Relaxed surfaces of In4Sb3Se (I-42m)

Miller indices refer to the conventional cell with roughly a = 6.6 Å, c = 13.2 Å. A slab's termination, or an adsorbate's site, needn't be the most stable one. Unless it was free, the lattice is the bulk crystal's, which may come from another functional.

A (323) slab (28 In, 21 Sb and 7 Se atoms), relaxed in r2SCAN+rVV10 with the first 20 atoms held:
56
Lattice="12.1834 0 0 -5.0904 13.5471 0 0 0 25.8045" pbc="T T F"
Se 5.257 6.703 10.928
In 4.378 4.089 11.134
Sb 0.918 8.15 11.346
In 0.02 5.473 11.605
Sb -3.421 9.596 11.763
In 7.817 6.927 11.953
Sb 4.423 11.043 12.181
In 3.557 8.349 12.362
Se 0.083 12.489 12.599
In -0.796 9.874 12.804
Sb 0.834 0.389 13.016
In 7.029 11.259 13.275
Sb 8.679 1.835 13.434
In 2.643 12.713 13.623
Sb 4.339 3.281 13.851
In 3.474 0.588 14.032
Se 0 4.728 14.269
In 11.304 2.113 14.474
Sb 7.844 6.174 14.686
In 6.946 3.498 14.946
Sb 2.726 7.655 6.952
Se -1.55 9.024 7.799
Sb 6.29 10.411 7.821
In 1.361 5.667 8.248
Sb 1.841 11.989 8.281
In -1.322 6.523 8.456
Sb -2.468 13.177 8.546
In 4.884 8.181 8.624
In 1.035 9.335 8.651
In -3.383 10.588 9.128
Se 10.397 0.929 9.397
Sb 6.035 2.572 9.409
In 4.43 11.91 9.448
In 0.029 13.459 9.883
In 0.779 0.906 10.219
Sb 1.72 3.711 10.222
Sb 9.529 5.181 10.546
In 8.554 2.445 10.648
Sb 3.775 7.541 15.083
In 2.515 4.984 15.363
In -1.674 6.386 15.637
Sb -0.99 9.172 15.576
Se 7.195 10.372 15.715
In 1.756 9.359 15.817
Sb 2.97 11.858 16.343
In 6.381 7.816 16.85
Sb -1.65 13.401 16.796
In 6.211 0.292 17.002
Sb 11.308 0.71 17.006
In 1.61 1.938 17.422
Se 7.164 2.738 17.515
In 9.847 2.957 17.665
In -2.861 10.54 17.655
In 5.663 11.288 17.888
Sb 1.696 4.637 18.11
Sb -1.072 5.388 18.261

A (215) slab (24 In, 18 Sb and 6 Se atoms), relaxed in r2SCAN+rVV10 with the first 18 atoms held:
48
Lattice="12.1834 0 0 -3.4214 11.6931 0 0 0 25.7034" pbc="T T F"
In -2.56 10.152 10.793
Sb 2.587 5.365 11.04
In -0.02 6.457 11.27
Sb 5.174 1.601 11.524
In 2.548 2.638 11.815
Sb 4.339 9.53 12.008
In 1.7 10.543 12.219
Se 6.926 5.765 12.492
In 4.367 6.787 12.728
Sb 9.513 2.001 12.975
In 6.907 3.093 13.205
Sb 8.679 9.93 13.459
In 6.053 10.967 13.75
Sb -0.918 6.165 13.943
In 8.626 7.179 14.154
Se 1.669 2.401 14.427
In -0.891 3.423 14.663
Sb 0.834 10.33 14.911
Sb 4.651 0.525 7.083
Sb 3.715 8.183 7.556
Sb 6.49 4.565 7.963
In 2.823 2.563 8.08
In 1.596 9.793 8.38
In 3.863 5.424 8.491
Se 8.805 0.741 8.904
In 6.393 1.898 8.866
Sb 8.096 8.776 8.88
Sb 10.6 5.067 9.344
In 5.461 9.7 9.362
In 7.99 6.092 9.782
Sb 0.925 1.219 10.017
In 10.47 2.373 10.29
Se 0.034 9.13 10.607
In -1.76 11.316 15.234
In 3.643 3.983 15.499
Sb 3.456 6.742 15.504
In 0.722 7.62 15.683
Sb 6.009 2.527 15.881
Se 5.223 10.745 16.27
In 8.057 4.233 16.817
Sb 7.506 6.985 16.765
In 10.602 0.523 17.211
In 2.457 11.41 17.288
Sb 10.645 3.32 17.45
In -2.41 8.433 17.614
In 4.868 8.238 17.875
Sb -2.484 11.241 17.973
Se -0.173 7.333 18.099

A (101) slab (24 In, 18 Sb and 6 Se atoms), relaxed in r2SCAN+rVV10:
48
Lattice="6.5345 0 0 0 14.4719 0 0 0 31.8314" pbc="T T F"
Se 0.064 5.602 7.551
Sb 0.065 1.017 8.409
Sb 3.076 8.576 8.362
In 1.172 3.573 8.6
In 3.87 11.279 8.817
In 4.919 6.588 9.276
In 1.901 13.466 9.367
Sb 3.465 4.209 10.136
Sb 6.479 11.461 10.127
In 5.136 1.913 10.697
In 1.606 9.191 10.684
Sb 6.527 7.067 11.592
Sb 3.353 14.388 11.648
In 1.713 4.907 12.272
In 4.952 12.181 12.382
Se 3.255 10.036 12.948
Se 0.087 2.774 12.979
In 4.887 7.926 13.701
In 1.689 0.682 13.758
Sb 3.31 5.701 14.481
Sb 0.095 12.938 14.525
In 4.999 3.517 15.103
In 1.74 10.718 15.111
Sb 0.065 8.545 15.875
Sb 3.333 1.36 15.957
In 1.732 6.388 16.729
In 5.008 13.66 16.72
Sb 3.362 11.439 17.306
Sb 0.043 4.205 17.351
In 1.619 1.98 18.13
In 4.956 9.224 18.074
Se 3.354 7.132 18.852
Se 6.522 14.341 18.884
In 1.684 12.196 19.45
In 4.98 4.998 19.559
Sb 3.259 2.839 20.239
Sb 0.085 9.99 20.183
In 4.873 0.714 21.147
In 1.869 7.993 21.134
Sb 0.197 5.696 21.695
Sb 3.212 12.916 21.704
In 5.168 10.911 22.464
In 1.652 3.318 22.555
In 0.603 13.098 23.015
In 4.44 6.333 23.232
Sb 3.332 8.889 23.422
Sb 6.344 1.329 23.47
Se 3.331 4.304 24.28

A (211) slab (16 In, 12 Sb and 4 Se atoms), relaxed in r2SCAN+rVV10 with the first 12 atoms held:
32
Lattice="7.9394 0 0 -0.128 12.1827 0 0 0 25.4185" pbc="T T F"
In 5.17 7.854 10.774
Se 2.561 8.706 11.123
In 3.961 3.483 11.526
Sb 1.281 4.353 11.835
In 2.531 11.265 12.172
Sb 0 0 12.548
In 1.272 6.992 12.87
Sb 6.531 7.83 13.261
In 7.859 2.625 13.624
Se 5.25 3.477 13.973
In 6.522 10.436 14.376
Sb 3.842 11.306 14.686
Sb 1.026 5.931 7.412
In 2.411 0.917 7.577
In 3.042 3.907 7.936
Se 7.75 1.808 8.509
Sb 6.299 9.652 8.859
In 0.683 8.105 9.08
In 7.713 4.292 9.37
Sb 5.063 5.257 9.666
In 6.53 0.054 10.085
Sb 3.833 0.9 10.326
In 5.176 6.011 15.1
Sb 2.561 7.243 15.398
In 4.23 1.703 15.672
Sb 1.563 2.648 15.988
In 0.824 5.288 16.466
Se 7.641 10.649 16.78
In 7.561 1.007 17.078
In 2.599 9.942 17.197
Sb 6.231 5.298 17.672
Sb 5.465 2.547 18.098

A (213) slab (20 In, 15 Sb and 5 Se atoms), relaxed in r2SCAN+rVV10 with the first 16 atoms held:
40
Lattice="7.9394 0 0 2.6891 14.3621 0 0 0 26.1216" pbc="T T F"
Sb 6.531 0.264 10.797
In 2.591 12.137 11.149
Se 2.561 2.494 11.401
In 3.85 0.064 11.698
Sb 6.531 4.723 12.005
In 7.892 2.253 12.29
Sb 2.561 6.953 12.61
In 3.85 4.44 12.885
Sb 6.531 9.183 13.214
In 7.842 6.694 13.567
Se 2.561 11.413 13.819
In 3.85 8.984 14.116
Sb 6.531 13.643 14.423
In 7.892 11.172 14.708
Sb 7.811 1.511 15.028
In 3.85 13.36 15.302
Sb 1.287 1.715 6.954
Sb 5.187 3.834 7.594
Sb 1.301 5.967 8.153
In 6.829 1.787 8.445
In 4.676 13.975 8.451
In 2.64 3.585 8.806
Se 5.277 7.928 9.113
In 6.666 5.611 9.294
Sb 9.38 10.298 9.317
In 2.632 7.77 9.877
In 6.878 9.584 10.409
Sb 5.337 12.184 10.389
Sb 3.574 3.66 15.629
In 5.154 1.309 15.932
Se 7.731 5.882 16.095
In 5.118 5.89 16.329
Sb 3.65 8.232 16.866
In 0.93 3.313 17.315
Sb 7.962 10.205 17.372
In 5.163 10.505 17.568
In 9.192 12.657 18.008
Sb 4.033 12.995 18.117
In 8.922 7.381 18.338
Se 5.107 0.39 18.356

A (215) slab (24 In, 18 Sb and 6 Se atoms), relaxed in r2SCAN+rVV10 with the first 18 atoms held:
48
Lattice="12.1834 0 0 -3.4214 11.6931 0 0 0 25.6784" pbc="T T F"
In 8.626 7.179 10.768
Se 1.669 2.401 11.04
In -0.891 3.423 11.277
Sb 0.834 10.33 11.524
In -1.772 11.422 11.754
Sb 3.421 6.566 12.008
In 0.796 7.603 12.299
Sb 6.008 2.801 12.492
In 3.369 3.815 12.703
Se 5.174 10.73 12.975
In 6.036 0.059 13.212
Sb 7.761 6.966 13.459
In 5.154 8.057 13.689
Sb 10.348 3.201 13.943
In 7.722 4.239 14.234
Sb -2.67 11.13 14.427
In 10.295 0.451 14.638
Se -0.083 7.366 14.911
Sb 2.874 5.361 7.447
Se 0.326 9.276 7.451
Sb 5.495 1.632 7.998
In -1.508 11.298 8.132
In 0.74 6.887 8.411
Sb 4.66 9.531 8.422
In 3.062 2.798 8.686
In 2.136 10.625 8.974
Sb 9.763 2.083 9.338
Se 6.956 5.731 9.271
In 4.478 6.864 9.357
In 7.139 3.053 9.87
Sb 8.701 9.962 9.975
In 6.073 11.113 10.288
Sb -0.903 6.163 10.579
In 9.603 8.339 15.103
Sb 2.594 3.868 15.42
In 2.861 1.085 15.488
In -0.129 4.674 15.69
Sb 1.716 11.098 15.885
Sb 3.863 8.04 16.193
In 7.176 1.142 16.716
Se 6.904 3.884 16.749
In 6.106 9.351 17.123
Sb 9.781 0.465 17.431
In 4.282 5.343 17.569
In 8.93 5.482 17.672
Sb 8.683 8.259 17.803
In -0.105 7.834 18.085
Sb -0.718 4.772 18.41

A (103) slab (24 In, 18 Sb and 6 Se atoms), relaxed in r2SCAN+rVV10 with the first 18 atoms held:
48
Lattice="6.5345 0 0 0 23.4742 0 0 0 25.1235" pbc="T T F"
Se 3.267 9.831 10.764
Se 0 21.569 10.764
In 1.603 0.305 11.207
In 4.87 12.042 11.207
Sb 0 2.599 11.663
Sb 3.267 14.336 11.663
In 1.664 4.841 12.153
In 4.932 16.578 12.153
Sb 0 7.103 12.562
Sb 3.267 18.84 12.562
In 1.664 9.365 12.97
In 4.932 21.102 12.97
Sb 0 11.607 13.46
Sb 3.267 23.344 13.46
In 4.87 2.164 13.917
In 1.603 13.901 13.917
Se 3.267 4.374 14.359
Se 0 16.111 14.359
Se 6.489 3.509 7.467
Sb 6.295 8.097 7.846
Sb 3.009 19.668 7.886
In 0.998 5.635 8.368
In 3.715 16.929 8.542
Sb 2.984 0.765 8.722
Sb 6.387 12.682 8.767
In 4.317 21.809 9.132
In 1.079 10.209 9.164
In 4.85 2.849 9.374
In 1.683 14.854 9.368
Sb 6.389 17.04 9.806
Sb 3.314 5.253 9.926
In 4.906 7.582 10.264
In 1.547 19.296 10.268
In 4.814 6.647 14.856
In 1.639 18.361 14.86
Sb 0.047 20.69 15.198
Sb 3.121 8.903 15.318
In 1.582 23.094 15.749
In 4.95 11.089 15.756
In 1.05 4.134 15.991
In 4.347 15.734 15.959
Sb 6.252 1.703 16.401
Sb 3.12 13.261 16.357
In 0.448 9.014 16.581
In 4.265 20.308 16.756
Sb 6.276 6.275 17.237
Sb 3.027 17.846 17.278
Se 3.222 22.434 17.657

A (102) slab (20 In, 15 Sb and 5 Se atoms), relaxed in r2SCAN+rVV10:
40
Lattice="6.5345 0 0 0 18.3721 0 0 0 23.6094" pbc="T T F"
In 5.112 18.165 6.63
Sb 3.214 2.203 6.93
Sb 3.203 6.758 6.984
Sb 3.077 11.443 7.015
Se 3.293 15.945 7.414
In 4.459 9.131 7.808
In 4.534 4.428 7.869
In 4.454 13.688 7.931
Sb 6.517 0.02 9.326
In 1.918 2.083 9.38
In 1.706 6.697 9.398
In 1.699 11.426 9.499
In 1.754 16.233 9.526
Se 0.134 4.454 9.557
Sb 0.104 9.079 9.556
Sb 0.148 13.804 9.612
Sb 3.331 6.731 11.733
Sb 3.399 2.214 11.805
In 5.127 4.49 11.849
In 4.894 9.095 11.791
Se 3.313 11.4 11.805
In 4.894 13.704 11.819
In 5.127 18.309 11.761
Sb 3.331 16.068 11.876
Sb 0.148 8.995 13.997
In 1.754 6.566 14.083
In 1.699 11.373 14.11
Sb 0.104 13.72 14.053
Se 0.134 18.345 14.052
In 1.918 2.344 14.23
In 1.706 16.102 14.212
Sb 6.517 4.407 14.284
In 4.534 -0.001 15.74
In 4.454 9.111 15.678
In 4.459 13.668 15.801
Se 3.293 6.855 16.195
Sb 3.077 11.357 16.595
Sb 3.203 16.042 16.626
Sb 3.214 2.224 16.679
In 5.112 4.634 16.98

A (101) slab (12 In, 9 Sb and 3 Se atoms), relaxed in r2SCAN+rVV10 with the first 12 atoms held:
24
Lattice="6.5345 0 0 -3.2673 7.2359 0 0 0 31.117" pbc="T T F"
Sb 0 7.166 11.543
In 1.603 4.948 12.286
Se 0 2.81 13
In 1.603 0.672 13.715
Sb 3.267 5.69 14.458
In 4.932 3.501 15.147
Sb 3.267 1.335 15.916
In 1.664 6.405 16.685
Sb 0 4.215 17.373
In 1.603 1.998 18.116
Se 3.267 7.096 18.831
In -1.664 4.957 19.545
Se 0.129 5.771 7.552
Sb -0.212 1.238 8.335
In 1.116 3.669 8.578
In -1.631 6.547 9.284
Sb 3.377 4.257 10.178
In 5.023 1.995 10.728
Sb 3.254 2.753 20.23
In 4.931 0.664 21.151
Sb -0.095 5.678 21.791
In 1.72 3.533 22.517
In 3.774 5.816 23.076
Sb -0.071 1.404 23.418

A (111) slab (20 In, 15 Sb and 5 Se atoms), relaxed in r2SCAN+rVV10 with the first 16 atoms held:
40
Lattice="9.2412 0 0 -4.6206 13.7144 0 0 0 24.7229" pbc="T T F"
Sb -2.31 8.34 10.433
Sb 2.31 8.34 10.433
In 4.621 9.901 10.946
In 0 9.872 11.027
Sb 0 4.522 11.52
Se 4.621 4.522 11.52
In 2.354 6.015 12.055
In 6.888 6.015 12.055
Sb 2.31 0.704 12.608
Sb 6.931 0.704 12.608
In 4.621 2.266 13.121
In 0 2.236 13.202
Se 0 10.601 13.696
Sb 4.621 10.601 13.696
In -2.267 12.094 14.23
In 2.267 12.094 14.23
Sb 4.621 5.519 6.976
Se 0 5.703 7.449
Sb 2.296 1.975 8.048
Sb 6.945 1.975 8.048
In 2.363 6.644 8.195
In 6.878 6.644 8.195
In 0 3.319 8.925
In 4.621 3.322 8.906
Sb 0 11.938 9.165
Se 4.621 12.113 9.519
In -2.274 13.54 9.889
In 2.274 13.54 9.889
In 0 8.007 14.401
In 4.621 8.012 14.694
Sb 2.314 6.47 14.896
Sb 6.927 6.47 14.896
Se 0 2.778 15.794
Sb 4.621 3.286 15.752
In 4.621 0.612 16.55
In 0 0.243 16.561
Sb -2.203 12.591 17.029
Sb 2.203 12.591 17.029
In 2.104 4.267 17.201
In 7.137 4.267 17.201

A (103) slab (12 In, 9 Sb and 3 Se atoms), relaxed in r2SCAN+rVV10 with the first 10 atoms held:
24
Lattice="6.5345 0 0 -3.2673 11.7371 0 0 0 24.6333" pbc="T T F"
Sb 0 8.056 10.274
In 1.664 10.298 10.764
Sb 3.267 0.823 11.173
In 4.932 3.085 11.581
Sb 3.267 5.327 12.072
In -1.664 7.621 12.528
Se 3.267 9.831 12.97
In 1.603 0.305 13.412
Sb 0 2.599 13.869
In 1.664 4.841 14.359
Sb 2.904 6.193 7.404
In 3.781 3.494 8.073
Sb 3.074 10.886 8.318
In -2.253 8.367 8.572
In 1.685 1.346 8.799
Se -0.136 3.508 9.378
In 1.515 5.691 9.816
Sb 0.2 7.215 14.673
In 3.857 2.392 15.148
In 1.628 9.633 15.284
Sb -0.634 11.337 15.975
In 4.464 7.122 16.284
Se 3.245 4.838 16.505
Sb 3.783 9.658 17.179
